Relaxed crystal structures

MgCo3C (Pm-3m), relaxed in r2SCAN:
{"group": "Pm-3m", "cell": {"a": 3.767}, "sites": [["Co", "3c", 0, 0.5, 0.5], ["C", "1b", 0.5, 0.5, 0.5], ["Mg", "1a", 0, 0, 0]]}
